Relaxed structures: C2/m CuAl(11-2) on Fm-3m RbI(110)

2 cells of CuAl(11-2) on 3 of RbI(110), with [132] along [1-1-2]; the film is strained by +5.0% and +0.5% in the plane and −1.9% along its normal. The learned potential PET-MAD placed the film on the substrate, for up to three pairs of terminations. DFT then relaxed up to 6 Å on each side of the interface, with the rest of the substrate held and the rest of the film rigid, and the same atoms of each slab alone.

The interface (50 Al, 50 Cu, 21 I and 21 Rb atoms), relaxed in r2SCAN+rVV10:
142
Lattice="5.1726 7.3152 0 -10.3452 7.3152 0 0 0 43.2" pbc="T T F"
Rb 0.002 0 7.15
I -5.172 3.662 7.074
I 0.001 3.662 7.074
Rb -5.171 7.315 7.15
Rb 0.002 7.315 7.15
I -5.172 10.977 7.074
Rb -2.583 3.661 9.6
Rb 2.589 3.661 9.6
I -7.76 7.319 9.59
I -2.588 7.319 9.59
I 2.585 7.319 9.59
Rb -2.583 10.976 9.6
Rb 0 0 12.221
I -5.173 3.658 12.221
I 0 3.658 12.221
Rb -5.173 7.315 12.221
Rb 0 7.315 12.221
I -5.173 10.973 12.221
Rb -2.586 3.658 14.807
Rb 2.586 3.658 14.807
I -7.759 7.315 14.807
I -2.586 7.315 14.807
I 2.586 7.315 14.807
Rb -2.586 10.973 14.807
Rb 0 0 17.393
I -5.173 3.658 17.393
I 0 3.658 17.393
Rb -5.173 7.315 17.393
Rb 0 7.315 17.393
I -5.173 10.973 17.393
Rb -2.573 3.707 19.845
I 2.552 7.329 19.883
I -7.766 7.333 19.99
I -2.533 7.392 19.966
Rb -7.74 10.983 19.993
Rb -2.581 11.026 20.154
Rb -0.162 0.169 22.424
I -0.09 3.753 22.381
Rb -5.08 7.342 22.46
Rb 0.098 7.403 22.519
I -4.851 3.73 22.554
I -5.322 10.995 22.736
Cu -3.63 3.921 25.043
Al -1.174 3.906 25.162
Cu -8.823 7.535 25.267
Al -2.69 6.148 25.54
Al -8.018 9.85 25.518
Cu -5.407 10.083 25.463
Cu -0.189 6.374 25.638
Al -6.498 7.622 25.607
Al -5.245 13.057 25.631
Al 2.36 6.481 25.846
Cu 2.531 9.063 25.815
Al -0.128 9.607 25.834
Al -2.835 10.137 25.917
Cu -2.595 12.703 25.864
Al -0.171 1.57 26.229
Al -5.238 5.29 26.258
Cu -4.228 7.988 26.315
Cu 0.894 4.33 26.404
Cu -1.735 8.019 26.839
Cu -6.92 11.668 26.828
Cu 0.761 7.895 27.443
Cu -4.406 11.544 27.423
Al -3.401 3.382 27.519
Al -8.621 6.906 27.666
Al -5.915 9.488 27.822
Al -0.76 5.848 27.912
Cu -0.895 3.249 27.983
Cu -6.061 6.892 28.019
Al 3.071 8.173 28.106
Al -2.08 11.786 28.134
Cu 1.924 5.758 28.313
Cu -3.242 9.404 28.341
Al 1.733 3.151 28.409
Al -3.459 6.81 28.391
Al -0.632 9.419 28.78
Al -5.835 13.054 28.767
Cu 0.196 1.063 28.85
Cu -4.959 4.709 28.858
Cu -2.428 4.735 29.414
Cu -7.591 8.404 29.427
Cu 0.094 4.689 29.928
Cu -5.077 8.367 29.919
Al 0.955 7.31 29.982
Al -4.219 10.975 29.975
Al -1.439 2.618 30.369
Al -6.612 6.275 30.369
Cu 3.599 7.325 30.48
Cu -1.574 10.982 30.48
Al 2.401 4.911 30.629
Al -2.771 8.569 30.629
Cu 1.198 2.499 30.778
Cu -3.975 6.157 30.778
Al -4.106 3.549 30.891
Al -9.278 7.206 30.891
Al -1.368 6.16 31.26
Cu -0.479 8.776 31.31
Al -6.541 9.817 31.26
Cu -5.652 12.434 31.31
Cu 2.056 8.751 31.84
Cu -3.116 12.408 31.84
Cu -0.577 1.43 32.379
Al 0.302 4.087 32.442
Cu -5.749 5.088 32.379
Al -4.871 7.745 32.442
Al 3.062 6.652 32.847
Al -2.111 10.309 32.847
Cu -2.291 7.699 32.935
Cu -7.463 11.357 32.935
Al -3.496 5.397 33.162
Al -8.669 9.055 33.162
Cu 0.553 10.22 33.215
Cu -4.62 13.878 33.215
Al 0.392 7.604 33.345
Al -4.78 11.262 33.345
Al -2.046 2.983 33.597
Al -7.218 6.64 33.597
Cu -1.14 5.528 33.714
Cu -6.312 9.185 33.714
Cu 1.355 5.383 34.395
Cu -3.818 9.041 34.395
Al -0.437 0.709 34.898
Al -5.61 4.367 34.898
Cu -1.273 9.134 34.858
Cu -6.446 12.792 34.858
Cu -3.081 4.383 35.379
Al -2.518 6.979 35.431
Cu -8.254 8.04 35.379
Al -7.69 10.636 35.431
Cu -0.083 7.042 35.667
Al 2.358 7.212 35.737
Al 0.956 9.447 35.673
Cu -5.255 10.7 35.667
Al -2.814 10.869 35.737
Al -4.216 13.104 35.673
Al -0.583 4.553 35.939
Al -5.756 8.21 35.939
Cu -1.852 2.311 36.018
Cu -7.025 5.969 36.018
Cu 0.573 2.483 36.184
Cu -4.599 6.141 36.184

The strained slab of C2/m CuAl(11-2) alone (50 Al and 50 Cu atoms), relaxed in r2SCAN+rVV10:
100
Lattice="5.1726 7.3152 0 -10.3452 7.3152 0 0 0 24" pbc="T T F"
Cu -3.587 3.891 6.515
Cu -8.76 7.547 6.517
Al -1.211 3.959 6.708
Al -6.384 7.616 6.707
Al -2.754 6.183 6.818
Al -7.926 9.84 6.816
Cu -0.171 6.42 6.88
Al -0.036 9.413 6.885
Cu -5.343 10.083 6.879
Al -5.206 13.062 6.881
Cu 2.585 9.056 7.128
Cu -2.589 12.714 7.128
Al 2.396 6.497 7.166
Al -2.777 10.155 7.167
Al -0.108 1.565 7.507
Al -5.283 5.218 7.506
Cu 0.96 4.355 7.652
Cu -4.214 8.017 7.653
Cu -1.711 8.031 8.1
Cu -6.884 11.688 8.1
Cu 0.784 7.905 8.738
Cu -4.389 11.561 8.742
Al -3.44 3.268 8.913
Al -8.614 6.926 8.913
Al -0.744 5.836 9.16
Al -5.917 9.491 9.157
Cu -0.878 3.248 9.259
Cu -6.053 6.904 9.258
Al 3.105 8.153 9.406
Al -2.069 11.811 9.407
Cu 1.946 5.763 9.611
Cu -3.227 9.421 9.611
Al 1.748 3.158 9.684
Al -3.426 6.816 9.684
Cu 0.222 1.068 10.133
Cu -4.951 4.725 10.132
Al -0.638 9.409 10.05
Al -5.811 13.066 10.051
Cu -2.408 4.74 10.709
Cu -7.581 8.397 10.709
Cu 0.111 4.698 11.208
Cu -5.062 8.356 11.208
Al 0.972 7.314 11.27
Al -4.201 10.97 11.271
Al -1.423 2.619 11.649
Al -6.596 6.277 11.649
Cu 3.615 7.327 11.76
Cu -1.558 10.984 11.76
Al 2.417 4.913 11.909
Al -2.755 8.571 11.909
Cu 1.213 2.501 12.058
Cu -3.959 6.159 12.058
Al -4.09 3.55 12.171
Al -9.262 7.208 12.171
Al -1.352 6.161 12.54
Al -6.525 9.819 12.54
Cu -0.463 8.778 12.59
Cu -5.636 12.436 12.59
Cu 2.072 8.752 13.12
Cu -3.1 12.41 13.12
Cu -0.561 1.432 13.659
Al 0.318 4.089 13.722
Cu -5.733 5.09 13.659
Al -4.855 7.746 13.722
Al 3.078 6.653 14.127
Al -2.095 10.311 14.127
Cu -2.275 7.701 14.215
Cu -7.447 11.358 14.215
Al -3.48 5.399 14.442
Al -8.653 9.056 14.442
Cu 0.569 10.222 14.495
Cu -4.604 13.88 14.495
Al 0.408 7.606 14.625
Al -4.764 11.264 14.625
Al -2.03 2.984 14.877
Al -7.202 6.642 14.877
Cu -1.124 5.529 14.994
Cu -6.296 9.187 14.994
Cu 1.371 5.385 15.675
Cu -3.802 9.043 15.675
Cu -1.257 9.136 16.138
Cu -6.43 12.793 16.138
Al -0.421 0.711 16.177
Al -5.594 4.368 16.177
Cu -3.065 4.385 16.659
Al -2.502 6.981 16.711
Cu -8.238 8.042 16.659
Al -7.674 10.638 16.711
Cu -0.067 7.044 16.947
Cu -5.24 10.701 16.947
Al 2.374 7.213 17.017
Al 0.972 9.448 16.953
Al -2.799 10.871 17.017
Al -4.2 13.106 16.953
Al -0.567 4.555 17.219
Al -5.74 8.212 17.219
Cu -1.836 2.313 17.298
Cu -7.009 5.971 17.298
Cu 0.589 2.485 17.464
Cu -4.583 6.143 17.464

The interface (50 Al, 50 Cu, 21 I and 21 Rb atoms), relaxed in r2SCAN+rVV10:
142
Lattice="5.1726 7.3152 0 -10.3452 7.3152 0 0 0 43.2" pbc="T T F"
I -5.172 3.662 7.078
I 0.001 3.662 7.078
I -5.172 10.977 7.078
Rb 0.002 0 7.154
Rb -5.171 7.315 7.154
Rb 0.002 7.315 7.154
Rb -2.583 3.661 9.604
Rb 2.589 3.661 9.604
I -7.76 7.319 9.594
I -2.588 7.319 9.594
I 2.585 7.319 9.594
Rb -2.583 10.976 9.604
Rb 0 0 12.225
I -5.173 3.658 12.225
I 0 3.658 12.225
Rb -5.173 7.315 12.225
Rb 0 7.315 12.225
I -5.173 10.973 12.225
Rb -2.586 3.658 14.811
Rb 2.586 3.658 14.811
I -7.759 7.315 14.811
I -2.586 7.315 14.811
I 2.586 7.315 14.811
Rb -2.586 10.973 14.811
Rb 0 0 17.397
I -5.173 3.658 17.397
I 0 3.658 17.397
Rb -5.173 7.315 17.397
Rb 0 7.315 17.397
I -5.173 10.973 17.397
Rb 2.496 3.68 19.948
I -7.825 7.29 19.854
Rb -2.438 3.65 20.031
I -2.535 7.288 20.034
I 2.488 7.336 20.008
Rb -2.496 10.928 19.996
Rb -5.363 7.351 22.339
I -5.221 10.95 22.258
Rb -5.196 14.501 22.395
I -4.916 3.722 22.575
I 0.156 3.524 22.78
Rb -0.037 7.301 22.82
Cu -5.986 11.297 24.766
Al -4.852 4.346 25.357
Cu 3.487 6.282 25.365
Al -3.529 8.048 25.352
Cu -1.713 9.901 25.412
Al 2.104 4.243 25.543
Cu -0.367 3.038 25.612
Al 2.824 8.562 25.63
Cu -5.589 6.713 25.733
Al -2.288 12.237 25.7
Al 0.203 0.621 25.854
Al -6.317 9.133 25.985
Cu -4.048 10.419 26.03
Al -1.138 5.353 26.099
Cu 1.099 6.697 26.06
Cu -2.756 3.473 26.504
Cu -7.914 7.135 26.546
Al 0.382 9.212 26.451
Al -4.918 12.701 26.5
Cu -1.475 7.683 26.607
Cu -3.499 5.907 26.941
Cu -8.692 9.549 27.02
Cu 0.733 4.503 27.631
Cu -4.473 8.179 27.707
Al 2.896 6.314 27.78
Al -2.375 9.881 27.812
Al -0.769 2.422 28.007
Al -5.886 6.069 28.08
Cu 2.047 8.717 28.212
Cu -3.126 12.351 28.197
Al 0.158 6.763 28.348
Al -5.054 10.438 28.314
Cu -1.727 4.844 28.519
Cu -6.901 8.564 28.481
Al -4.101 3.879 28.577
Al -9.278 7.515 28.601
Al 2.585 3.676 28.974
Al -2.597 7.296 28.981
Cu -0.407 9.034 29.007
Cu -5.575 12.682 29.047
Cu 3.947 7.778 29.617
Cu -1.228 11.411 29.575
Cu -2.094 2.822 30.143
Cu -7.266 6.48 30.143
Al 0.075 4.53 30.192
Al -5.098 8.188 30.192
Al 1.625 7.981 30.557
Al -3.548 11.639 30.557
Cu -0.789 6.985 30.669
Cu -5.962 10.643 30.669
Al -2.666 5.052 30.817
Al -7.838 8.71 30.817
Cu 0.634 10.428 30.966
Cu -4.538 14.086 30.966
Al 3.391 5.778 31.079
Al -1.781 9.436 31.079
Al -0.232 1.914 31.449
Al -5.405 5.572 31.449
Cu 1.939 3.632 31.489
Cu -3.233 7.29 31.489
Cu 1.065 5.995 32.018
Cu -4.108 9.653 32.018
Cu 0.212 8.405 32.563
Cu -4.961 12.063 32.563
Al -2.75 2.802 32.659
Al -7.923 6.46 32.659
Al -1.237 6.266 33.036
Al -6.41 9.924 33.036
Cu -3.632 5.227 33.092
Cu -8.804 8.885 33.092
Al 4.872 6.988 33.29
Al -0.3 10.645 33.29
Cu 2.985 5.053 33.431
Cu -2.188 8.71 33.431
Al 0.572 4.06 33.541
Al -4.601 7.717 33.541
Al 2.142 7.471 33.734
Al -3.031 11.128 33.734
Cu -0.875 1.929 33.953
Cu -6.048 5.586 33.953
Cu -1.83 4.252 34.6
Cu -7.003 7.91 34.6
Cu -2.646 6.618 35.043
Cu -7.819 10.276 35.043
Al -0.351 8.553 35.146
Al -5.524 12.21 35.146
Al -4.175 4.566 35.516
Al -9.348 8.223 35.516
Cu 3.823 7.179 35.557
Cu -1.35 10.837 35.557
Al -2.61 2.198 35.734
Al -7.783 5.856 35.734
Cu 0.192 3.341 35.826
Cu -4.981 6.999 35.826
Al 2.176 5.169 35.896
Al -0.426 5.845 35.869
Al -2.996 8.826 35.896
Al -5.599 9.503 35.869
Cu 1.441 7.411 36.171
Cu -3.732 11.068 36.171

The strained slab of C2/m CuAl(11-2) alone (50 Al and 50 Cu atoms), relaxed in r2SCAN+rVV10:
100
Lattice="5.1726 7.3152 0 -10.3452 7.3152 0 0 0 24" pbc="T T F"
Al 1.581 4.533 6.575
Al -3.591 8.188 6.571
Cu 3.421 6.334 6.663
Cu -1.753 9.99 6.661
Al 0.26 0.763 6.842
Al -4.912 4.42 6.84
Al 2.85 8.666 6.827
Al -2.322 12.321 6.83
Cu -0.425 3.09 6.936
Cu -5.598 6.746 6.935
Al -1.078 5.418 7.236
Cu 1.05 6.906 7.229
Al -6.251 9.073 7.236
Cu -4.124 10.56 7.229
Cu -2.76 3.545 7.742
Cu -7.932 7.201 7.743
Al 0.355 9.265 7.669
Al -4.817 12.922 7.67
Cu -1.534 7.75 7.821
Cu -6.704 11.406 7.818
Cu -3.454 6.006 8.127
Cu -8.626 9.664 8.126
Cu 0.695 4.513 8.976
Al 2.765 6.264 9.041
Cu -4.475 8.173 8.974
Al -2.406 9.924 9.041
Al -0.737 2.427 9.278
Al -5.907 6.086 9.279
Cu 2.035 8.721 9.418
Cu -3.136 12.381 9.419
Al 0.113 6.789 9.53
Al -5.059 10.448 9.53
Cu -1.754 4.875 9.716
Cu -6.927 8.532 9.717
Al -4.122 3.892 9.787
Al -9.295 7.551 9.787
Al 2.564 3.655 10.223
Al -2.609 7.313 10.224
Cu -0.422 9.044 10.234
Cu -5.595 12.701 10.233
Cu 3.932 7.772 10.802
Cu -1.241 11.43 10.801
Cu -2.11 2.831 11.36
Al 0.058 4.539 11.408
Cu -7.283 6.489 11.36
Al -5.114 8.197 11.408
Al 1.608 7.99 11.774
Al -3.564 11.648 11.774
Cu -0.806 6.994 11.885
Cu -5.978 10.652 11.885
Al -2.682 5.061 12.034
Al -7.855 8.718 12.034
Cu 0.618 10.437 12.183
Cu -4.555 14.094 12.183
Al 3.375 5.787 12.296
Al -1.798 9.444 12.296
Al -0.249 1.923 12.665
Cu 1.923 3.641 12.705
Al -5.422 5.58 12.665
Cu -3.25 7.299 12.705
Cu 1.048 6.004 13.235
Cu -4.125 9.661 13.235
Cu 0.195 8.414 13.78
Cu -4.977 12.072 13.78
Al -2.767 2.811 13.876
Al -7.939 6.468 13.876
Cu -3.648 5.236 14.308
Al -1.254 6.275 14.253
Cu -8.821 8.893 14.308
Al -6.426 9.932 14.253
Al 4.856 6.996 14.507
Al -0.317 10.654 14.507
Cu 2.968 5.061 14.648
Cu -2.204 8.719 14.648
Al 0.555 4.068 14.758
Al -4.618 7.726 14.758
Al 2.125 7.479 14.951
Al -3.047 11.137 14.951
Cu -0.892 1.937 15.17
Cu -6.064 5.595 15.17
Cu -1.846 4.261 15.817
Cu -7.019 7.918 15.817
Cu -2.663 6.627 16.259
Cu -7.835 10.284 16.259
Al -0.368 8.561 16.363
Al -5.54 12.219 16.363
Al -4.192 4.574 16.732
Al -9.364 8.232 16.732
Cu 3.806 7.188 16.774
Cu -1.366 10.846 16.774
Al -2.627 2.207 16.951
Cu 0.175 3.35 17.043
Al -7.799 5.864 16.951
Cu -4.997 7.008 17.043
Al 2.16 5.177 17.113
Al -0.443 5.854 17.086
Al -3.013 8.835 17.113
Al -5.615 9.511 17.086
Cu 1.425 7.419 17.388
Cu -3.748 11.077 17.388

The interface (50 Al, 50 Cu, 21 I and 21 Rb atoms), relaxed in r2SCAN+rVV10:
142
Lattice="5.1726 7.3152 0 -10.3452 7.3152 0 0 0 43.2" pbc="T T F"
I -5.172 3.662 7.049
I 0.001 3.662 7.049
I -5.172 10.977 7.049
Rb 0.002 0 7.124
Rb -5.171 7.315 7.124
Rb 0.002 7.315 7.124
Rb -2.583 3.661 9.575
Rb 2.589 3.661 9.575
I -7.76 7.319 9.564
I -2.588 7.319 9.564
I 2.585 7.319 9.564
Rb -2.583 10.976 9.575
Rb 0 0 12.195
I -5.173 3.658 12.195
I 0 3.658 12.195
Rb -5.173 7.315 12.195
Rb 0 7.315 12.195
I -5.173 10.973 12.195
Rb -2.586 3.658 14.782
Rb 2.586 3.658 14.782
I -7.759 7.315 14.782
I -2.586 7.315 14.782
I 2.586 7.315 14.782
Rb -2.586 10.973 14.782
Rb 0 0 17.368
I -5.173 3.658 17.368
I 0 3.658 17.368
Rb -5.173 7.315 17.368
Rb 0 7.315 17.368
I -5.173 10.973 17.368
Rb -2.756 3.723 19.904
I -7.589 7.388 19.859
Rb 2.438 3.706 20.047
I 2.611 7.344 19.977
I -2.398 7.379 20.006
Rb -2.717 11.017 19.965
Rb -10.034 7.178 22.291
I -0.488 3.572 22.526
I -5.441 3.881 22.486
Rb -4.91 7.56 22.493
I -5.459 11.106 22.735
Rb 0.351 7.313 22.848
Cu -0.962 1.849 24.507
Cu -6.19 5.276 24.544
Cu -1.942 4.13 25.03
Cu -7.229 7.706 25.207
Al -6.02 11.811 25.548
Cu -2.817 6.456 25.552
Cu -8.057 10.046 25.562
Al -4.202 4.39 25.844
Cu 3.587 6.989 25.809
Al -9.563 7.997 25.75
Al -3.533 8.75 25.928
Al 1.738 5.069 25.977
Al -0.996 8.165 26.029
Cu -1.626 10.597 25.975
Cu -5.2 6.834 26.186
Al -2.528 2.045 26.279
Cu -0.027 3.241 26.341
Al -7.795 5.63 26.256
Al -0.897 5.597 26.704
Al -6.089 9.308 26.703
Cu 1.205 7.298 26.774
Cu -4.029 10.935 26.793
Cu 0.373 9.741 27.319
Cu -4.871 13.338 27.277
Cu -0.519 1.078 27.895
Cu -5.712 4.74 27.858
Al 1.649 2.736 28.011
Al -3.502 6.496 27.972
Al 3.173 6.3 28.237
Al -1.999 9.915 28.295
Cu 0.822 5.214 28.428
Al -6.308 7.008 28.449
Cu -4.37 8.912 28.445
Al -1.103 3.325 28.554
Cu 2.213 8.761 28.712
Cu -2.971 12.402 28.709
Al -0.176 7.686 28.82
Al -5.376 11.38 28.82
Al -3.836 3.923 29.2
Al -9.034 7.517 29.221
Cu -1.643 5.566 29.262
Cu -6.805 9.224 29.26
Cu 2.694 4.307 29.817
Cu -2.483 7.957 29.837
Al -1.172 1.074 30.411
Al -6.345 4.732 30.411
Cu 1.832 6.681 30.362
Cu -3.341 10.339 30.362
Al 0.378 4.525 30.776
Al -4.795 8.183 30.776
Cu -2.036 3.529 30.888
Cu -7.209 7.187 30.888
Al 1.26 8.911 31.037
Al -3.913 12.569 31.037
Cu -0.613 6.972 31.186
Cu -5.785 10.63 31.186
Al -3.028 5.98 31.298
Al -8.201 9.637 31.298
Cu -4.482 3.842 31.71
Al 3.69 5.805 31.653
Cu -9.654 7.499 31.71
Al -1.483 9.462 31.653
Cu -0.178 2.551 32.193
Cu -5.351 6.208 32.193
Cu -1.012 4.984 32.807
Cu -6.184 8.642 32.807
Al 1.184 6.637 32.851
Al -3.988 10.294 32.851
Al -2.476 2.841 33.26
Al -7.648 6.499 33.26
Cu 0.297 9.105 33.294
Cu -4.875 12.763 33.294
Al -1.631 7.233 33.468
Al -6.804 10.891 33.468
Cu -3.448 5.276 33.652
Cu -8.621 8.933 33.652
Al -0.663 0.647 33.777
Al -5.836 4.304 33.777
Cu 3.109 5.849 34.222
Cu -2.064 9.507 34.222
Al 0.331 3.624 34.379
Al -4.841 7.282 34.379
Cu 2.075 8.091 34.782
Cu -3.098 11.748 34.782
Cu -3.896 3.145 35.267
Cu -9.069 6.803 35.267
Al -1.679 5.089 35.42
Al -6.852 8.747 35.42
Al 1.032 5.947 35.598
Al -4.141 9.605 35.598
Cu 2.429 3.731 35.657
Cu -2.743 7.388 35.657
Al -0.297 8.409 35.714
Al -5.47 12.066 35.714
Al -1.646 2.393 35.993
Al -6.819 6.051 35.993
Cu 4.171 7.262 36.087
Cu -1.001 10.92 36.087
Al 0.897 1.713 36.206
Al -4.275 5.371 36.206

The strained slab of C2/m CuAl(11-2) alone (50 Al and 50 Cu atoms), relaxed in r2SCAN+rVV10:
100
Lattice="5.1726 7.3152 0 -10.3452 7.3152 0 0 0 25.6" pbc="T T F"
Cu -0.991 1.797 6.979
Cu -6.164 5.454 6.979
Cu -2.033 4.096 7.578
Cu -7.206 7.754 7.578
Cu -2.887 6.431 7.952
Cu -8.06 10.089 7.952
Al -4.366 4.315 8.07
Al -9.539 7.973 8.07
Al -0.928 8.211 8.197
Al -6.101 11.869 8.197
Al 1.661 5.122 8.277
Cu 3.563 6.985 8.259
Al -3.511 8.779 8.277
Cu -1.61 10.642 8.259
Cu -0.028 3.279 8.64
Cu -5.2 6.937 8.64
Al -2.62 2.009 8.653
Al -7.793 5.666 8.653
Al -0.925 5.666 9.093
Al -6.097 9.324 9.092
Cu 1.163 7.298 9.169
Cu -4.009 10.955 9.169
Cu 0.32 9.737 9.715
Cu -4.853 13.395 9.715
Cu -0.537 1.11 10.232
Cu -5.709 4.768 10.232
Al 1.624 2.776 10.365
Al -3.549 6.433 10.365
Al 3.15 6.3 10.629
Al -2.022 9.958 10.629
Cu 0.793 5.24 10.801
Cu -4.38 8.898 10.801
Al -1.148 3.356 10.865
Al -6.321 7.013 10.865
Cu 2.189 8.768 11.094
Cu -2.983 12.426 11.094
Al -0.222 7.716 11.183
Al -5.395 11.373 11.184
Al -3.874 3.909 11.588
Cu -1.663 5.58 11.637
Al -9.047 7.566 11.588
Cu -6.836 9.238 11.637
Cu 2.664 4.319 12.193
Cu -2.509 7.976 12.193
Cu 1.805 6.697 12.73
Cu -3.368 10.354 12.73
Al -1.199 1.089 12.779
Al -6.372 4.747 12.779
Al 0.351 4.54 13.144
Al -4.822 8.198 13.144
Cu -2.063 3.544 13.256
Cu -7.236 7.202 13.256
Al 1.233 8.926 13.405
Al -3.94 12.584 13.405
Cu -0.64 6.987 13.554
Cu -5.812 10.645 13.554
Al -3.055 5.995 13.666
Al -8.228 9.652 13.666
Al 3.662 5.82 14.021
Al -1.51 9.477 14.021
Cu -4.509 3.857 14.079
Cu -9.681 7.514 14.079
Cu -0.205 2.566 14.561
Cu -5.378 6.224 14.561
Cu -1.039 4.999 15.175
Al 1.157 6.652 15.219
Cu -6.212 8.657 15.175
Al -4.015 10.309 15.219
Al -2.503 2.857 15.628
Al -7.675 6.514 15.628
Cu 0.271 9.12 15.662
Cu -4.902 12.778 15.662
Al -1.658 7.248 15.837
Al -6.831 10.906 15.837
Cu -3.475 5.291 16.02
Cu -8.648 8.948 16.02
Al -0.69 0.662 16.145
Al -5.863 4.319 16.145
Cu 3.082 5.864 16.59
Cu -2.091 9.522 16.59
Al 0.304 3.639 16.747
Al -4.868 7.297 16.747
Cu 2.048 8.106 17.151
Cu -3.125 11.763 17.151
Cu -3.923 3.16 17.636
Cu -9.096 6.818 17.636
Al -1.706 5.104 17.788
Al -6.879 8.762 17.788
Cu 2.402 3.746 18.026
Al 1.005 5.962 17.966
Cu -2.77 7.403 18.026
Al -4.168 9.62 17.966
Al -0.325 8.424 18.082
Al -5.497 12.081 18.082
Al -1.673 2.408 18.362
Al -6.846 6.066 18.362
Cu 4.144 7.277 18.455
Cu -1.028 10.935 18.455
Al 0.87 1.728 18.574
Al -4.302 5.386 18.574
